Relaxed structures: I-42d CuInSe2(110) on Fm-3m K2S(110)

3 cells of CuInSe2(110) on 4 of K2S(110), with [1-11] along [001]; the film is strained by +3.9% and +3.6% in the plane and −3.0% along its normal. The learned potential PET-MAD placed the film on the substrate, for up to three pairs of terminations. DFT then relaxed up to 6 Å on each side of the interface, with the rest of the substrate held and the rest of the film rigid, and the same atoms of each slab alone.

The interface (33 Cu, 33 In, 56 K, 28 S and 66 Se atoms), relaxed in r2SCAN+rVV10:
216
Lattice="0 7.3655 0 -20.8326 0 0 0 0 51.2" pbc="T T F"
K -18.231 1.71 6.742
K -13.023 1.71 6.742
K -7.815 1.71 6.742
K -2.607 1.71 6.742
K -18.231 5.657 6.74
K -13.023 5.657 6.74
K -7.815 5.657 6.74
K -2.607 5.657 6.74
S -15.628 7.364 6.909
S -10.42 7.364 6.909
S -5.212 7.364 6.909
S -0.004 7.364 6.909
S -18.235 3.683 9.257
S -13.026 3.683 9.257
S -7.818 3.683 9.257
S -2.61 3.683 9.257
K -15.628 1.86 9.369
K -10.419 1.86 9.369
K -5.211 1.86 9.369
K -0.003 1.86 9.369
K -15.628 5.505 9.373
K -10.419 5.505 9.373
K -5.211 5.505 9.373
K -0.003 5.505 9.373
S -15.624 0 11.921
S -10.416 0 11.921
S -5.208 0 11.921
S 0 0 11.921
K -18.229 1.841 11.921
K -13.02 1.841 11.921
K -7.812 1.841 11.921
K -2.604 1.841 11.921
K -18.229 5.524 11.921
K -13.02 5.524 11.921
K -7.812 5.524 11.921
K -2.604 5.524 11.921
K -15.624 1.841 14.525
K -10.416 1.841 14.525
K -5.208 1.841 14.525
K 0 1.841 14.525
S -18.229 3.683 14.525
S -13.02 3.683 14.525
S -7.812 3.683 14.525
S -2.604 3.683 14.525
K -15.624 5.524 14.525
K -10.416 5.524 14.525
K -5.208 5.524 14.525
K 0 5.524 14.525
S -15.624 0 17.129
S -10.416 0 17.129
S -5.208 0 17.129
S 0 0 17.129
K -18.229 1.841 17.129
K -13.02 1.841 17.129
K -7.812 1.841 17.129
K -2.604 1.841 17.129
K -18.229 5.524 17.129
K -13.02 5.524 17.129
K -7.812 5.524 17.129
K -2.604 5.524 17.129
K -15.508 5.277 19.529
K -5.208 5.294 19.479
K -5.39 1.774 19.657
K -10.307 1.893 19.695
K -20.716 2.012 19.694
S -12.942 3.625 19.675
S -7.831 3.652 19.698
S -2.596 3.659 19.678
K -15.677 1.76 19.832
S -18.209 3.713 19.764
K -10.471 5.562 19.752
K -0.144 5.575 19.883
K -2.779 1.202 21.495
K -12.912 1.56 21.939
S -5.253 6.944 21.901
K -18.307 5.83 22.035
S -15.229 6.814 22.044
K -8.015 5.477 22.181
S -10.303 0.176 22.301
S -20.827 0.519 22.428
K -7.554 1.8 22.706
K -12.718 5.154 22.723
K -3.001 4.842 22.786
K -18.067 2.175 23.094
Cu -4.762 0.069 24.001
Cu -10.444 1.332 24.157
Se -14.731 2.312 24.272
Se -20.827 4.226 24.306
In -0.884 1.667 24.426
Se -10.376 3.77 24.362
Se -3.494 2.012 24.47
In -15.353 7.128 24.487
Se -6.975 6.697 24.862
Se -17.853 6.807 24.882
Cu -18.709 4.676 25.29
In -8.501 4.788 25.779
Cu -11.224 5.334 26.211
Se -3.618 5.585 26.191
Se -13.849 5.778 26.338
Se -10.59 0.397 26.377
Cu -4.091 3.252 26.425
In -0.983 5.538 26.415
In -15.013 3.399 26.548
Se -17.661 3.015 26.585
Se -6.732 3.042 26.632
Se -0.083 0.658 26.704
Cu -18.503 0.731 26.773
In -7.985 0.764 26.752
Se -10.486 4.307 28.349
In -11.517 1.835 28.411
Se -3.522 1.953 28.369
Cu -7.952 4.313 28.393
Cu -14.797 6.83 28.373
In -4.448 6.809 28.384
Se -14.154 1.863 28.532
Cu -1.105 1.925 28.499
Se -17.314 6.836 28.475
Se -0.296 4.249 28.601
In -18.499 4.476 28.58
Se -7.113 6.635 28.724
Se -0.247 0.581 30.344
Se -7.191 3.036 30.344
Se -14.135 5.491 30.344
In -18.419 0.716 30.461
Cu -8.003 0.703 30.462
Cu -14.947 3.159 30.462
In -4.53 3.171 30.461
In -11.475 5.626 30.461
Cu -1.059 5.614 30.462
Se -10.467 0.726 30.579
Se -17.411 3.181 30.579
Se -3.523 5.636 30.579
Se -13.937 1.952 32.327
Se -0.048 4.407 32.327
Se -6.992 6.862 32.327
In -1.06 1.943 32.444
In -8.004 4.398 32.444
In -14.948 6.853 32.444
Cu -11.472 1.933 32.45
Cu -18.416 4.388 32.45
Cu -4.527 6.843 32.45
Se -3.72 1.81 32.561
Se -10.664 4.265 32.561
Se -17.608 6.721 32.561
Se -10.663 0.581 34.312
Se -17.607 3.036 34.312
Se -3.719 5.491 34.312
Cu -18.419 0.703 34.43
In -8.003 0.716 34.429
In -14.947 3.171 34.429
Cu -4.531 3.159 34.43
Cu -11.475 5.614 34.43
In -1.058 5.626 34.429
Se -0.051 0.726 34.547
Se -6.995 3.181 34.547
Se -13.939 5.636 34.547
Se -3.52 1.952 36.295
Se -10.464 4.407 36.295
Se -17.409 6.862 36.295
In -11.476 1.943 36.413
Cu -1.055 1.933 36.419
In -18.421 4.398 36.413
Cu -8 4.388 36.419
Cu -14.944 6.843 36.419
In -4.532 6.853 36.413
Se -14.136 1.81 36.529
Se -0.248 4.265 36.529
Se -7.192 6.721 36.529
Se -0.247 0.581 38.281
Se -7.191 3.036 38.281
Se -14.135 5.491 38.281
In -18.419 0.716 38.397
Cu -8.003 0.703 38.398
Cu -14.947 3.159 38.398
In -4.53 3.171 38.397
In -11.475 5.626 38.397
Cu -1.059 5.614 38.398
Se -10.467 0.726 38.515
Se -17.411 3.181 38.515
Se -3.523 5.636 38.515
Se -13.931 1.946 40.244
Se -0.043 4.401 40.244
Se -6.987 6.856 40.244
In -1.03 1.943 40.392
In -7.974 4.398 40.392
In -14.919 6.853 40.392
Se -3.692 1.788 40.474
Cu -11.47 1.911 40.453
Se -10.636 4.243 40.474
Cu -18.414 4.366 40.453
Se -17.58 6.698 40.474
Cu -4.526 6.821 40.453
Se -10.675 0.447 42.247
Se -17.619 2.902 42.247
Se -3.731 5.357 42.247
In -8.066 0.709 42.334
In -15.01 3.164 42.334
In -1.121 5.619 42.334
Cu -18.349 0.472 42.494
Se -0.009 0.66 42.459
Cu -4.461 2.927 42.494
Se -6.953 3.115 42.459
Cu -11.405 5.382 42.494
Se -13.898 5.57 42.459
Cu -1.311 2.214 43.701
In -11.644 2.401 43.658
Cu -8.255 4.669 43.701
In -18.589 4.856 43.658
Cu -15.2 7.124 43.701
In -4.7 7.311 43.658
Se -14.096 1.815 44.362
Se -0.208 4.27 44.362
Se -7.152 6.725 44.362
Se -3.518 2.019 44.494
Se -10.462 4.475 44.494
Se -17.407 6.93 44.494

The strained slab of I-42d CuInSe2(110) alone (33 Cu, 33 In and 66 Se atoms), relaxed in r2SCAN+rVV10:
132
Lattice="0 7.3655 0 -20.8326 0 0 0 0 33.6" pbc="T T F"
Se -3.796 1.807 6.752
Se -10.741 4.261 6.751
Se -17.684 6.717 6.751
Se -13.958 1.897 6.859
Se -0.07 4.351 6.859
Se -7.014 6.807 6.858
Cu -11.67 2.248 7.514
Cu -18.613 4.704 7.515
Cu -4.725 7.16 7.514
In -1.441 2.237 7.564
In -8.384 4.692 7.562
In -15.329 7.147 7.563
Cu -18.223 0.577 8.725
Cu -4.335 3.033 8.725
Cu -11.276 5.489 8.725
Se -10.619 0.514 8.765
Se -17.564 2.969 8.764
Se -3.676 5.425 8.764
In -7.978 0.755 8.884
In -14.922 3.21 8.884
In -1.034 5.665 8.884
Se -20.758 0.679 8.984
Se -6.87 3.135 8.984
Se -13.814 5.59 8.983
Se -3.508 1.918 10.746
Se -10.452 4.373 10.746
Se -17.397 6.828 10.746
In -11.484 1.913 10.833
Cu -1.03 1.917 10.779
In -18.428 4.368 10.833
Cu -7.975 4.372 10.78
Cu -14.918 6.827 10.779
In -4.54 6.823 10.833
Se -14.137 1.801 10.979
Se -0.248 4.256 10.979
Se -7.192 6.711 10.979
Se -0.246 0.58 12.713
Se -7.191 3.035 12.713
Se -14.135 5.49 12.713
In -18.419 0.715 12.83
Cu -8.003 0.703 12.831
Cu -14.947 3.158 12.831
In -4.53 3.17 12.83
In -11.474 5.625 12.83
Cu -1.059 5.613 12.831
Se -10.467 0.725 12.948
Se -17.411 3.18 12.948
Se -3.523 5.635 12.948
Se -13.936 1.951 14.696
Se -0.048 4.406 14.696
Se -6.992 6.861 14.696
Cu -11.471 1.932 14.819
In -1.06 1.942 14.813
Cu -18.415 4.387 14.819
In -8.004 4.397 14.813
Cu -4.527 6.842 14.819
In -14.948 6.852 14.813
Se -3.72 1.809 14.93
Se -10.664 4.264 14.93
Se -17.608 6.72 14.93
Se -10.663 0.58 16.681
Se -17.607 3.035 16.681
Se -3.719 5.49 16.681
Cu -18.419 0.703 16.799
In -8.002 0.715 16.798
In -14.947 3.17 16.798
Cu -4.531 3.158 16.799
Cu -11.475 5.613 16.799
In -1.058 5.625 16.798
Se -0.05 0.725 16.916
Se -6.995 3.18 16.916
Se -13.939 5.635 16.916
Se -3.52 1.951 18.664
Se -10.464 4.406 18.664
Se -17.408 6.861 18.664
In -11.476 1.942 18.782
Cu -1.055 1.932 18.788
In -18.42 4.397 18.782
Cu -7.999 4.387 18.788
Cu -14.943 6.842 18.788
In -4.532 6.852 18.782
Se -14.136 1.809 18.898
Se -0.247 4.264 18.898
Se -7.192 6.72 18.898
Se -0.246 0.58 20.65
Se -7.191 3.035 20.65
Se -14.135 5.49 20.65
In -18.419 0.715 20.766
Cu -8.003 0.703 20.767
Cu -14.947 3.158 20.767
In -4.53 3.17 20.766
In -11.474 5.625 20.766
Cu -1.059 5.613 20.767
Se -10.467 0.725 20.884
Se -17.411 3.18 20.884
Se -3.523 5.635 20.884
Se -13.931 1.945 22.613
Se -0.042 4.4 22.613
Se -6.987 6.855 22.613
Se -3.691 1.787 22.842
Cu -11.469 1.91 22.822
In -1.03 1.942 22.761
Se -10.636 4.242 22.842
Cu -18.414 4.365 22.822
In -7.974 4.397 22.761
Se -17.58 6.697 22.842
Cu -4.525 6.82 22.822
In -14.918 6.852 22.761
Se -10.674 0.446 24.616
Se -17.619 2.901 24.616
Se -3.73 5.356 24.616
In -8.065 0.708 24.703
In -15.009 3.163 24.703
In -1.121 5.618 24.703
Se -0.009 0.659 24.828
Se -6.953 3.114 24.828
Se -13.897 5.569 24.828
Cu -18.349 0.471 24.863
Cu -4.46 2.926 24.863
Cu -11.405 5.381 24.863
In -11.644 2.4 26.027
In -18.588 4.855 26.027
In -4.7 7.31 26.027
Cu -1.311 2.213 26.07
Cu -8.255 4.668 26.07
Cu -15.199 7.123 26.07
Se -14.096 1.814 26.731
Se -0.208 4.269 26.731
Se -7.152 6.724 26.731
Se -3.518 2.018 26.863
Se -10.462 4.474 26.863
Se -17.406 6.929 26.863
